Relaxed surfaces of Ga3Li3Tl2K4F18 (R-3m)

Miller indices refer to the conventional cell with roughly a = 5.7 Å, c = 42.2 Å. A slab's termination, or an adsorbate's site, needn't be the most stable one. Unless it was free, the lattice is the bulk crystal's, which may come from another functional.

A (11-20) slab (72 F, 12 Ga, 16 K, 12 Li and 8 Tl atoms), relaxed in r2SCAN:
120
Lattice="9.8837 0 0 3.2946 14.0215 0 0 0 26.8459" pbc="T T F"
F 0.866 1.202 7.792
F 12.313 12.82 7.792
F 2.614 5.794 7.994
F 10.564 8.227 7.994
F 4.312 3.547 8.09
F 8.866 10.475 8.09
Tl 3.286 1.222 8.756
Tl 9.892 12.799 8.756
Ga 0 0 8.907
F 8.503 1.302 9.026
F 4.675 12.719 9.026
K 10.114 5.944 9.136
K 3.064 8.077 9.136
Ga 3.454 4.741 9.226
Ga 9.724 9.28 9.226
Li 10.178 2.556 9.31
K 6.608 3.262 9.273
F 1.887 3.567 9.334
F 5.011 5.898 9.29
F 8.167 8.124 9.29
F 11.292 10.455 9.334
K 6.57 10.76 9.273
Li 3 11.465 9.31
Li 6.589 7.011 9.602
F 0.847 1.058 10.329
F 12.331 12.964 10.329
F 9.124 3.678 10.524
F 4.054 10.343 10.524
F 5.732 1.144 10.554
F 2.595 5.819 10.608
F 7.522 5.754 10.593
F 10.583 8.202 10.608
F 5.656 8.268 10.593
F 7.447 12.878 10.554
F 4.21 3.741 10.69
F 8.968 10.28 10.69
Ga 4.942 0 11.83
Tl 8.284 1.013 11.941
F 3.476 1.191 11.861
Li 1.647 7.011 11.938
F 9.702 12.831 11.861
Tl 4.894 13.009 11.941
Li 5 2.688 12.043
K 1.787 3.343 12.042
F 6.788 3.591 11.969
Ga 8.334 4.698 11.951
F 9.862 5.814 11.968
F 3.316 8.207 11.968
Ga 4.844 9.323 11.951
F 6.391 10.43 11.969
K 11.391 10.678 12.042
Li 8.178 11.333 12.043
K 4.95 5.898 12.084
K 8.229 8.124 12.084
F 5.708 1.146 13.157
F 7.47 12.875 13.157
F 9.154 3.621 13.277
F 7.514 5.778 13.282
F 5.664 8.243 13.282
F 4.024 10.4 13.277
F 4.212 3.621 13.569
F 2.572 5.778 13.564
F 10.606 8.243 13.564
F 8.966 10.4 13.569
F 0.766 1.146 13.689
F 12.412 12.875 13.689
Li 9.942 2.688 14.803
K 6.729 3.343 14.804
K 9.891 5.898 14.762
K 3.287 8.124 14.762
K 6.449 10.678 14.804
Li 3.237 11.333 14.803
Tl 3.342 1.013 14.905
F 1.846 3.591 14.877
Ga 3.392 4.698 14.895
F 4.92 5.814 14.878
Li 6.589 7.011 14.908
F 8.258 8.207 14.878
Ga 9.786 9.323 14.895
F 11.332 10.43 14.877
Tl 9.836 13.009 14.905
Ga 0 0 15.016
F 8.418 1.191 14.985
F 4.76 12.831 14.985
F 9.152 3.741 16.156
F 7.537 5.819 16.238
F 5.641 8.202 16.238
F 4.026 10.28 16.156
F 0.79 1.144 16.292
F 4.182 3.678 16.322
F 2.58 5.754 16.253
F 10.598 8.268 16.253
F 8.996 10.343 16.322
F 12.388 12.878 16.292
F 5.789 1.058 16.517
F 7.389 12.964 16.517
Li 1.647 7.011 17.244
Li 5.236 2.556 17.536
F 6.828 3.567 17.512
F 6.35 10.455 17.512
Li 7.942 11.465 17.536
K 1.666 3.262 17.572
Ga 8.396 4.741 17.62
F 9.953 5.898 17.555
F 3.225 8.124 17.555
Ga 4.782 9.28 17.62
K 11.512 10.76 17.572
K 5.172 5.944 17.71
K 8.006 8.077 17.71
F 3.561 1.302 17.82
F 9.617 12.719 17.82
Ga 4.942 0 17.939
Tl 8.228 1.222 18.09
Tl 4.95 12.799 18.09
F 9.254 3.547 18.756
F 3.925 10.475 18.756
F 7.556 5.794 18.852
F 5.622 8.227 18.852
F 5.807 1.202 19.054
F 7.371 12.82 19.054

A (0001) slab (36 F, 6 Ga, 8 K, 6 Li and 4 Tl atoms), relaxed in r2SCAN:
60
Lattice="5.7063 0 0 0 9.8837 0 0 0 29.5815" pbc="T T F"
Li 0 9.87 8.519
K 0 6.38 8.844
F 0 1.693 8.92
K 2.853 1.852 8.893
F 1.51 9.061 8.869
F 4.196 9.061 8.869
F 1.348 4.031 9.026
F 4.358 4.031 9.026
F 2.853 6.721 8.972
Ga 0 3.274 10.035
Ga 2.853 8.254 9.976
F 2.853 9.834 11.038
F 1.343 2.438 11.122
F 4.363 2.438 11.122
F 1.461 7.514 11.083
F 4.245 7.514 11.083
F 0 4.856 11.16
K 2.853 4.966 11.227
K 0 9.878 11.658
Li 2.853 1.651 12.081
Li 0 6.59 12.059
F 1.568 0.887 13.626
F 4.138 0.887 13.626
F 2.853 3.118 13.596
Tl 0 3.322 13.626
F 1.29 5.862 13.608
F 4.417 5.862 13.608
F 0 8.091 13.637
Tl 2.853 8.21 13.662
Ga 2.853 1.647 14.791
Ga 0 6.589 14.791
Tl 2.853 4.968 15.919
F 0 5.087 15.944
F 2.853 0.176 15.985
F 1.568 2.407 15.956
F 4.138 2.407 15.956
F 1.29 7.316 15.974
F 4.417 7.316 15.974
Tl 0 9.856 15.956
Li 2.853 1.644 17.5
Li 0 6.588 17.522
K 0 3.3 17.924
K 2.853 8.212 18.354
F 0 8.323 18.421
F 1.343 0.856 18.459
F 4.363 0.856 18.459
F 2.853 3.345 18.543
F 1.461 5.665 18.499
F 4.245 5.665 18.499
Ga 0 0.021 19.547
Ga 2.853 4.924 19.606
F 2.853 6.457 20.61
F 1.348 9.147 20.556
F 4.358 9.147 20.556
K 2.853 1.443 20.689
F 0 1.602 20.662
F 1.51 4.117 20.712
F 4.196 4.117 20.712
K 0 6.798 20.737
Li 0 3.308 21.062

A (10-14) slab (54 F, 9 Ga, 12 K, 9 Li and 6 Tl atoms), relaxed in r2SCAN with the first 30 atoms held:
90
Lattice="5.7063 0 0 0 15.4925 0 0 0 28.5724" pbc="T T F"
K 2.853 8.958 12.253
F 0 8.704 12.453
F 1.565 14.138 12.637
F 4.141 14.138 12.637
Li 2.853 0.351 12.657
Tl 0 11.669 12.799
F 1.363 1.581 13.03
F 4.343 1.581 13.03
F 2.853 11.695 12.963
Ga 0 2.897 13.281
F 1.355 4.203 13.531
F 4.352 4.203 13.531
Li 2.853 5.644 13.81
Ga 2.853 13.391 13.81
F 1.355 7.086 14.088
F 4.352 7.086 14.088
Ga 0 8.392 14.339
F 1.363 9.708 14.59
F 4.343 9.708 14.59
F 2.853 15.087 14.657
Tl 0 15.112 14.821
Li 2.853 10.938 14.962
F 1.565 12.644 14.983
F 4.141 12.644 14.983
F 0 2.585 15.167
K 2.853 2.331 15.367
K 0 5.341 15.772
F 2.853 5.307 15.88
F 0 8.084 16.212
K 2.853 8.05 16.32
F 1.315 11.98 8.038
F 4.391 11.98 8.038
K 0 6.771 8.083
F 2.853 6.76 8.053
Tl 2.853 9.655 8.088
F 0 9.506 8.317
Li 0 13.885 8.288
F 1.535 15.104 8.533
F 4.171 15.104 8.533
Ga 2.853 0.838 9.008
F 1.536 2.137 9.089
F 4.171 2.137 9.089
Ga 0 11.238 9.121
Li 0 3.423 9.534
F 1.453 5.039 9.648
F 4.253 5.039 9.648
Ga 2.853 6.316 9.865
F 0 12.971 10.023
F 1.486 7.646 10.175
F 4.221 7.646 10.175
Tl 2.853 12.925 10.169
F 1.29 10.514 10.335
F 4.416 10.514 10.335
Li 0 8.878 10.496
F 2.853 0.495 10.822
K 0 0.163 10.952
K 2.853 3.318 11.292
F 0 3.19 11.411
F 2.853 5.988 11.748
K 0 5.981 11.866
K 0 11.036 16.697
F 2.853 10.872 16.924
Li 0 2.452 17.134
F 1.298 0.862 17.286
F 4.409 0.862 17.286
Tl 2.853 13.818 17.399
F 1.481 3.667 17.489
F 4.225 3.667 17.489
F 0 13.922 17.511
Ga 2.853 4.96 17.73
F 1.5 6.284 17.954
F 4.207 6.284 17.954
Li 0 7.715 18.295
Ga 0 0.121 18.471
F 1.505 9.185 18.462
F 4.202 9.185 18.462
Ga 2.853 10.508 18.798
F 1.44 11.766 19.074
F 4.266 11.766 19.074
Li 0 13.069 19.23
F 0 1.817 19.331
Tl 2.853 1.631 19.515
F 1.302 14.825 19.548
F 4.404 14.825 19.548
K 0 4.704 19.606
F 2.853 4.683 19.6
K 2.853 7.373 20.056
F 0 7.329 20.195
K 0 9.89 20.553
F 2.853 9.99 20.604

A (01-12) slab (54 F, 9 Ga, 12 K, 9 Li and 6 Tl atoms), relaxed in r2SCAN with the first 35 atoms held:
90
Lattice="5.7063 0 0 0 14.4034 0 0 0 29.8279" pbc="T T F"
K 0 2.507 12.209
F 2.853 2.831 12.21
Li 2.853 10.635 12.426
F 1.565 0.183 12.591
F 4.141 0.183 12.591
Li 0 6.071 13.046
Ga 2.853 13.273 13.046
F 1.565 11.959 13.502
F 4.141 11.959 13.502
Li 2.853 1.508 13.666
F 2.853 9.312 13.883
K 0 9.636 13.884
F 1.499 7.028 14.16
F 4.208 7.028 14.16
K 2.853 4.615 14.396
F 0 4.521 14.459
F 1.363 2.241 14.722
F 4.343 2.241 14.722
F 2.853 14.076 14.763
Tl 0 13.994 14.908
Ga 2.853 7.896 15.167
Ga 0 3.116 15.736
Tl 2.853 11.421 15.995
F 0 11.339 16.14
F 1.49 8.772 16.181
F 4.216 8.772 16.181
F 2.853 6.492 16.444
K 0 6.398 16.507
F 1.355 3.984 16.743
F 4.352 3.984 16.743
K 2.853 1.377 17.019
F 0 1.701 17.02
Li 0 9.504 17.237
F 1.288 13.456 17.402
F 4.418 13.456 17.402
F 1.232 1.393 7.748
F 4.474 1.393 7.748
Ga 0 0.085 8.198
F 1.306 13.224 8.339
F 4.4 13.224 8.339
Li 0 2.511 8.935
Li 2.853 7.312 8.928
K 2.853 11.192 8.984
F 0 10.446 9.204
F 1.338 8.084 9.395
F 4.368 8.084 9.395
F 2.853 5.676 9.669
Tl 2.853 0.767 9.803
K 0 5.708 9.783
F 1.443 3.413 9.934
F 4.264 3.413 9.934
F 0 0.784 9.965
Ga 0 9.048 10.389
Ga 2.853 4.212 10.92
Tl 0 12.585 11.11
F 2.853 12.465 11.317
F 1.382 9.855 11.43
F 4.325 9.855 11.43
F 0 7.607 11.652
K 2.853 7.544 11.85
F 1.513 5.129 11.933
F 4.194 5.129 11.933
Li 2.853 4.88 17.829
Ga 0 12.159 17.864
Li 0 0.419 18.418
F 1.274 10.835 18.364
F 4.432 10.835 18.364
K 2.853 8.45 18.559
F 0 8.284 18.7
F 1.365 6.002 18.935
F 4.341 6.002 18.935
F 2.853 3.386 19.14
K 0 3.545 19.253
F 1.483 1.089 19.418
F 4.223 1.089 19.418
F 0 12.894 19.631
Tl 2.853 12.779 19.885
Ga 0 6.846 19.965
Ga 2.853 1.96 20.456
Tl 0 10.32 20.818
F 1.38 7.803 20.924
F 4.327 7.803 20.924
F 2.853 10.356 21.136
K 2.853 5.165 21.222
F 0 5.505 21.201
F 1.515 2.848 21.39
F 4.192 2.848 21.39
Li 2.853 8.669 21.505
F 2.853 0.486 21.642
K 0 0.773 21.724
